Relaxed crystal structures

Sc4SbTe4 (I4/m), relaxed in r2SCAN:
{"group": "I4/m", "cell": {"a": 9.225, "c": 5.921}, "sites": [["Sc", "8h", 0.209, 0.4035, 0], ["Sb", "2b", 0, 0, 0.5], ["Te", "8h", 0.0974, 0.7012, 0]]}

Sc3SbTe3 (Pm-3m), relaxed in r2SCAN:
{"group": "Pm-3m", "cell": {"a": 5.835}, "sites": [["Sc", "3c", 0, 0.5, 0.5], ["Sb", "1b", 0.5, 0.5, 0.5], ["Te", "3d", 0.5, 0, 0]]}

Sc3SbTe3 (Pmmm), relaxed in r2SCAN:
{"group": "Pmmm", "cell": {"a": 4.121, "b": 5.856, "c": 8.332}, "sites": [["Sc", "1c", 0, 0, 0.5], ["Sc", "2t", 0.5, 0.5, 0.2463], ["Sb", "1g", 0, 0.5, 0.5], ["Te", "1e", 0, 0.5, 0], ["Te", "2s", 0.5, 0, 0.2513]]}

Sc5SbTe5 (Cm), no spin, relaxed in r2SCAN:
{"group": "Cm", "cell": {"a": 7.19, "b": 12.406, "c": 7.188, "beta": 109.72}, "sites": [["Sc", "4b", 0, 0.1621, 0], ["Sc", "2a", 0.0014, 0, 0.4902], ["Sc", "4b", -0.0126, 0.3349, 0.4893], ["Sb", "2a", 0.2512, 0, 0.2391], ["Te", "2a", 0.7449, 0, 0.7426], ["Te", "4b", 0.2408, 0.3359, 0.2405], ["Te", "4b", 0.7468, 0.3327, 0.7463]]}

Zr2TaTe6 (P-31m), no spin, relaxed in r2SCAN:
{"group": "P-31m", "cell": {"a": 6.772, "c": 6.996}, "sites": [["Ta", "1a", 0, 0, 0], ["Zr", "2c", "1/3", "2/3", 0], ["Te", "6k", 0.324, 0, 0.2543]]}
